Relaxed point defects in YSiAs2F13 (P1)

Each is one defect in a periodic cell, named by the atoms that it adds and removes. Nearby atoms may have rearranged, and its site needn't be the most stable one. Unless it was free, the lattice is the bulk crystal's, which may come from another functional.

Se in place of one As atom (As7F52SeSi4Y4, charge +1), loosely relaxed in r2SCAN+rVV10:
68
Lattice="4.8014 4.3555 -7.8436 -6.116 4.4554 -6.9163 5.9096 6.8611 6.1311" pbc="T T T"
F 0.886 7.893 -11.06
F -0.904 6.621 -9.813
F 1.634 11.888 -9.581
F -0.82 9.603 -9.509
F 1.793 6.291 -9.304
F -3.671 6.387 -8.824
F 3.06 13.566 -8.603
F 3.196 7.88 -8.199
Y 4.588 15.116 -8.081
F 3.257 11.237 -8.03
Si 1.959 12.357 -8.032
F 0.819 7.884 -7.816
F 3.36 5.528 -7.714
Si 2.073 6.672 -7.715
F -2.3 8.002 -7.708
Y 4.692 9.486 -7.736
F 0.823 11.136 -7.479
Y -0.701 9.505 -7.412
F 0.926 5.459 -7.256
F -2.115 5.635 -7.233
Si -3.416 6.748 -7.229
F -4.553 5.499 -6.801
F 2.266 12.758 -6.48
F 4.991 13.653 -6.253
F 2.309 7.038 -6.136
F 3.086 9.586 -6.112
F 5.234 8.012 -5.828
F 3.091 3.981 -5.73
F -3.153 7.107 -5.652
F 5.146 10.66 -5.575
F -0.288 8.141 -5.441
F -2.312 4.014 -5.269
F 5.178 5.007 -5.273
As 6.188 13.102 -4.901
F -0.269 5.119 -4.768
As 6.357 7.375 -4.488
F 7.12 9.011 -4.498
As 3.891 9.966 -4.423
F 3.043 11.46 -4.334
As 3.913 4.345 -4.079
As 0.88 7.489 -4.083
F 1.505 9.134 -4.064
F 3.164 5.882 -3.97
F 1.549 3.574 -3.602
As -1.488 4.385 -3.596
F -2.335 5.874 -3.477
F 5.193 7.843 -3.286
F -0.38 7.929 -2.934
F 5.15 10.783 -2.898
F -0.497 10.703 -2.492
F -0.208 2.123 -2.447
F 2.265 7.545 -2.256
F -0.241 5.21 -2.039
F 3.738 9.123 -1.203
F 6.821 9.09 -1.208
Y 5.246 10.739 -0.751
F 3.887 6.754 -0.711
Si 2.612 7.932 -0.683
F 1.369 9.16 -0.733
F 1.446 3.48 -0.387
F 1.477 6.72 -0.185
F 2.924 8.27 0.89
F 5.725 9.295 1.139
F 3.766 5.266 1.341
F 5.745 6.301 1.978
As 6.936 8.75 2.473
Se 4.521 5.545 2.976
F 3.61 6.949 3.136

Se in place of one As atom (As7F52SeSi4Y4, charge -1), loosely relaxed in r2SCAN+rVV10:
68
Lattice="4.8014 4.3555 -7.8436 -6.116 4.4554 -6.9163 5.9096 6.8611 6.1311" pbc="T T T"
F -0.975 9.434 -11.949
F 0.995 7.811 -11.01
F 1.815 12.215 -9.898
F -0.801 6.564 -9.748
F -1.035 9.513 -9.386
F 1.821 6.238 -9.191
F -3.705 6.341 -8.686
F 3.166 13.54 -8.474
F 3.282 11.16 -8.305
Si 1.985 12.311 -8.255
F 3.203 7.905 -8.187
F 0.886 11.017 -8.148
Y 4.601 15.163 -7.913
F 0.839 7.914 -7.779
Y 4.709 9.488 -7.75
Si 2.065 6.726 -7.627
F -2.269 7.964 -7.639
F 3.355 5.604 -7.515
F -2.071 5.608 -7.154
Y -0.739 9.644 -7.171
F 0.923 5.508 -7.131
Si -3.371 6.751 -7.142
F -4.515 5.536 -6.601
F 2.152 12.458 -6.628
F 3.03 9.695 -6.173
F 5.081 13.593 -6.159
F 2.311 7.151 -6.06
F 5 7.884 -5.897
F 5.055 10.765 -5.669
F 3.129 3.86 -5.63
F -3.081 7.104 -5.569
F -0.27 8.008 -5.461
F -2.264 3.999 -5.233
As 6.289 13.018 -4.84
F -0.221 5.09 -4.728
F 6.615 9.134 -4.601
As 6.255 7.434 -4.547
As 3.859 10.001 -4.493
F 3.047 11.5 -4.298
As 0.858 7.529 -4.09
F 1.503 9.176 -4.14
As 3.885 4.229 -3.867
F 2.971 5.688 -3.822
F 1.566 3.322 -3.693
As -1.42 4.331 -3.562
F -2.308 5.793 -3.378
F 5.05 7.671 -3.303
F -0.374 7.952 -2.914
F 5.126 10.775 -2.887
F -0.25 2.045 -2.57
F 2.26 7.66 -2.267
F -0.407 10.913 -2.157
F -0.121 5.128 -2.058
F 6.857 9.087 -1.309
F 3.754 9.148 -1.168
F 3.76 6.762 -0.711
Si 2.576 7.983 -0.678
F 1.376 9.233 -0.716
Y 5.285 10.726 -0.748
F 1.49 3.519 -0.279
F 1.387 6.8 -0.223
F 2.86 8.317 0.898
F 5.968 6.757 0.998
F 5.719 9.284 1.036
F 3.806 5.185 1.449
As 6.825 8.503 2.32
F 3.881 7.224 2.957
Se 4.607 5.64 3.165

Se in place of one As atom (As7F52SeSi4Y4, atomic moments summing to 0.8 μB), loosely relaxed in r2SCAN+rVV10:
68
Lattice="4.8014 4.3555 -7.8436 -6.116 4.4554 -6.9163 5.9096 6.8611 6.1311" pbc="T T T"
F -0.867 9.444 -12.039
F 0.938 7.792 -11.005
F -0.866 6.535 -9.774
F 1.795 12.221 -9.828
F -0.886 9.57 -9.433
F 1.804 6.208 -9.231
F -3.664 6.447 -8.779
F 3.147 13.628 -8.511
F 3.192 7.867 -8.2
F 3.248 11.247 -8.207
Si 1.972 12.407 -8.187
F 0.827 11.159 -7.963
Y 4.65 15.169 -7.971
F 0.836 7.875 -7.796
Y 4.647 9.501 -7.755
Si 2.071 6.673 -7.662
F 3.373 5.55 -7.608
F -2.269 8.036 -7.648
Y -0.667 9.578 -7.251
F 0.927 5.465 -7.168
F -2.101 5.664 -7.194
Si -3.392 6.806 -7.199
F -4.541 5.567 -6.746
F 2.158 12.625 -6.575
F 2.961 9.662 -6.179
F 5.049 13.586 -6.192
F 2.322 7.076 -6.089
F 5.038 7.983 -5.881
F 3.195 3.932 -5.65
F -3.145 7.133 -5.614
F -0.118 10.85 -5.572
F 4.984 10.751 -5.642
F -0.267 7.953 -5.45
F -2.35 4 -5.271
As 6.227 13.002 -4.859
F -0.32 5.106 -4.751
F 6.733 9.198 -4.581
As 6.279 7.503 -4.532
As 3.78 9.973 -4.486
F 2.928 11.449 -4.292
As 0.86 7.423 -4.084
F 1.467 9.082 -4.092
As 3.984 4.312 -3.931
F 3.145 5.811 -3.888
F 1.537 3.489 -3.708
As -1.526 4.342 -3.585
F -2.42 5.799 -3.414
F 5.102 7.788 -3.277
F -0.4 7.876 -2.933
F 5.038 10.767 -2.893
F -0.22 2.146 -2.493
F -0.325 10.804 -2.331
F 2.266 7.568 -2.221
F -0.251 5.167 -2.064
F 6.856 9.18 -1.295
F 3.76 9.09 -1.149
Y 5.223 10.748 -0.757
F 1.389 9.186 -0.698
F 3.819 6.719 -0.643
Si 2.597 7.929 -0.646
F 1.469 3.558 -0.343
F 1.416 6.746 -0.17
F 2.882 8.271 0.932
F 5.692 9.252 1.069
F 3.832 5.157 1.516
As 6.874 8.676 2.396
F 3.975 7.128 3.006
Se 4.653 5.565 3.121
